Relaxed crystal structures

KEuF4 (Pnma), relaxed in r2SCAN:
{"group": "Pnma", "cell": {"a": 6.157, "b": 3.673, "c": 15.394}, "sites": [["K", "4c", 0.2216, 0.25, 0.2011], ["Eu", "4c", 0.2521, 0.25, 0.9395], ["F", "4c", 0.0016, 0.25, 0.0581], ["F", "4c", 0.0958, 0.25, 0.8074], ["F", "4c", 0.1057, 0.25, 0.367], ["F", "4c", 0.1348, 0.25, 0.5386]]}

CsScF4 (Pmmn), relaxed in r2SCAN:
{"group": "Pmmn", "origin": 2, "cell": {"a": 7.978, "b": 7.952, "c": 6.739}, "sites": [["Sc", "4c", 0, 0, 0], ["Cs", "2a", 0.25, 0.25, 0.4619], ["Cs", "2b", 0.25, 0.75, 0.5131], ["F", "4e", 0.25, 0.0457, 0.0368], ["F", "4f", 0.9515, 0.25, 0.0437], ["F", "8g", 0.9816, 0.9684, 0.289]]}

CsLaF4 (Pnma), relaxed in r2SCAN:
{"group": "Pnma", "cell": {"a": 6.639, "b": 3.886, "c": 16.852}, "sites": [["Cs", "4c", 0.2272, 0.25, 0.1982], ["La", "4c", 0.2524, 0.25, 0.9458], ["F", "4c", -0.0061, 0.25, 0.0523], ["F", "4c", 0.1056, 0.25, 0.8206], ["F", "4c", 0.1156, 0.25, 0.3767], ["F", "4c", 0.1302, 0.25, 0.5371]]}

FrLaF4 (Pnma), relaxed in r2SCAN:
{"group": "Pnma", "cell": {"a": 6.706, "b": 3.904, "c": 17.181}, "sites": [["Fr", "4c", 0.2289, 0.25, 0.1965], ["La", "4c", 0.2526, 0.25, 0.9475], ["F", "4c", 0.9919, 0.25, 0.0506], ["F", "4c", 0.1088, 0.25, 0.8246], ["F", "4c", 0.1184, 0.25, 0.3801], ["F", "4c", 0.1287, 0.25, 0.5369]]}

CsEuF4 (Pnma), relaxed in r2SCAN:
{"group": "Pnma", "cell": {"a": 6.43, "b": 3.732, "c": 16.794}, "sites": [["Cs", "4c", 0.2284, 0.25, 0.1964], ["Eu", "4c", 0.2529, 0.25, 0.9476], ["F", "4c", 0.9929, 0.25, 0.0508], ["F", "4c", 0.1149, 0.25, 0.8255], ["F", "4c", 0.1174, 0.25, 0.3819], ["F", "4c", 0.1287, 0.25, 0.5377]]}

CsGdF4 (Pnma), relaxed in r2SCAN:
{"group": "Pnma", "cell": {"a": 6.411, "b": 3.709, "c": 16.789}, "sites": [["Cs", "4c", 0.2309, 0.25, 0.1971], ["Gd", "4c", 0.2517, 0.25, 0.9482], ["F", "4c", 0.9965, 0.25, 0.0506], ["F", "4c", 0.1106, 0.25, 0.8271], ["F", "4c", 0.118, 0.25, 0.3823], ["F", "4c", 0.1296, 0.25, 0.5364]]}

CsScF4 (P-62m), relaxed in r2SCAN:
{"group": "P-62m", "cell": {"a": 9.85, "c": 4.088}, "sites": [["Cs", "3g", 0.5747, 0, 0.5], ["Sc", "3f", 0.2344, 0, 0], ["F", "3f", 0.8302, 0, 0], ["F", "3g", 0.228, 0, 0.5], ["F", "6j", 0.4516, 0.1662, 0]]}

RbScF4 (Ima2), relaxed in r2SCAN:
{"group": "Ima2", "cell": {"a": 7.962, "b": 17.2, "c": 9.496}, "sites": [["Rb", "4b", 0.25, 0.0204, 0], ["Rb", "4b", 0.25, 0.2248, 0.3975], ["Rb", "4b", 0.25, 0.6958, 0.7701], ["Sc", "4a", 0, 0, 0.3313], ["Sc", "8c", 0.0025, 0.1162, 0.6874], ["F", "4a", 0, 0, 0.7447], ["F", "4b", 0.25, 0.0305, 0.3343], ["F", "4b", 0.25, 0.1027, 0.6362], ["F", "4b", 0.25, 0.6239, 0.2238], ["F", "8c", 0.0156, 0.2252, 0.6323], ["F", "8c", 0.0425, 0.5767, 0.6849], ["F", "8c", 0.0463, 0.5845, 0.9804], ["F", "8c", 0.0546, 0.1404, 0.881]]}

CsScF4 (Ama2), relaxed in r2SCAN:
{"group": "Ama2", "cell": {"a": 8.111, "b": 17.191, "c": 9.888}, "sites": [["Cs", "4b", 0.25, 0.0201, 0.999], ["Cs", "4b", 0.25, 0.2203, 0.3744], ["Cs", "4b", 0.25, 0.7914, 0.3407], ["Sc", "4a", 0, 0, 0.3347], ["Sc", "8c", 0.0002, 0.1158, 0.6837], ["F", "4a", 0, 0, 0.7416], ["F", "4b", 0.25, 0.0206, 0.3398], ["F", "4b", 0.25, 0.1078, 0.657], ["F", "4b", 0.25, 0.8836, 0.7055], ["F", "8c", 0.0026, 0.223, 0.622], ["F", "8c", 0.973, 0.0811, 0.2002], ["F", "8c", 0.9718, 0.0823, 0.4847], ["F", "8c", 0.0265, 0.1455, 0.8719]]}

RbScF4 (Cmc21), relaxed in r2SCAN:
{"group": "Cmc2_1", "cell": {"a": 4.113, "b": 16.103, "c": 6.297}, "sites": [["Rb", "4a", 0, 0.8303, 0.49], ["Sc", "4a", 0, 0.4188, 0.0226], ["F", "4a", 0, 0.3453, 0.7782], ["F", "4a", 0, 0.3197, 0.2018], ["F", "4a", 0, 0.4821, 0.3144], ["F", "4a", 0, 0.9277, 0.0335]]}

RbScF4 (Cmcm), relaxed in r2SCAN:
{"group": "Cmcm", "cell": {"a": 4.12, "b": 16.317, "c": 6.303}, "sites": [["Rb", "4c", 0, 0.1759, 0.25], ["Sc", "4c", 0, 0.4176, 0.25], ["F", "8f", 0, 0.3308, 0.0363], ["F", "4b", 0, 0.5, 0], ["F", "4c", 0, 0.9247, 0.25]]}

CsGdF4 (Cmcm), relaxed in r2SCAN:
{"group": "Cmcm", "cell": {"a": 4.507, "b": 18.137, "c": 6.806}, "sites": [["Cs", "4c", 0, 0.3156, 0.25], ["Gd", "4c", 0, 0.0821, 0.25], ["F", "4a", 0, 0, 0], ["F", "4c", 0, 0.5787, 0.25], ["F", "8f", 0, 0.1694, 0.0324]]}

CsGdF4 (Pmma), relaxed in r2SCAN:
{"group": "Pmma", "cell": {"a": 7.49, "b": 4.457, "c": 7.079}, "sites": [["Cs", "2a", 0, 0, 0], ["Gd", "2f", 0.25, 0.5, 0.4259], ["F", "2e", 0.25, 0, 0.4004], ["F", "2f", 0.25, 0.5, 0.1149], ["F", "4j", 0.0522, 0.5, 0.6707]]}

CsLuF4 (Pmma), relaxed in r2SCAN:
{"group": "Pmma", "cell": {"a": 7.257, "b": 4.303, "c": 7.044}, "sites": [["Cs", "2a", 0, 0, 0], ["Lu", "2f", 0.25, 0.5, 0.4301], ["F", "2e", 0.25, 0, 0.4145], ["F", "2f", 0.25, 0.5, 0.1285], ["F", "4j", 0.0535, 0.5, 0.6657]]}

CsGdF4 (P21/m), relaxed in r2SCAN:
{"group": "P2_1/m", "cell": {"a": 4.395, "b": 6.947, "c": 7.631, "beta": 96.16}, "sites": [["Cs", "2e", 0.1592, 0.25, 0.3889], ["Gd", "2e", 0.5699, 0.25, 0.9241], ["F", "2e", 0.0761, 0.25, 0.9953], ["F", "2e", 0.707, 0.25, 0.6551], ["F", "4f", 0.3949, 0.5445, 0.8329]]}
